Relaxed crystal structures

Sc2Ni15Cu2 (R-3m), relaxed in r2SCAN:
{"group": "R-3m", "cell": {"a": 8.11, "c": 11.869}, "sites": [["Sc", "6c", 0, 0, 0.3426], ["Ni", "9d", 0.5, 0, 0.5], ["Ni", "18f", 0.3033, 0, 0], ["Ni", "18h", 0.1651, 0.8349, 0.4878], ["Cu", "6c", 0, 0, 0.0997]]}

UIrSn (P-62m), relaxed in r2SCAN:
{"group": "P-62m", "cell": {"a": 7.409, "c": 4.064}, "sites": [["U", "3f", 0.412, 0, 0], ["Ir", "1a", 0, 0, 0], ["Ir", "2d", "1/3", "2/3", 0.5], ["Sn", "3g", 0.7474, 0, 0.5]]}

ThIrSn (P-62m), relaxed in r2SCAN:
{"group": "P-62m", "cell": {"a": 7.549, "c": 4.139}, "sites": [["Th", "3f", 0.412, 0, 0], ["Ir", "1a", 0, 0, 0], ["Ir", "2d", "1/3", "2/3", 0.5], ["Sn", "3g", 0.7495, 0, 0.5]]}
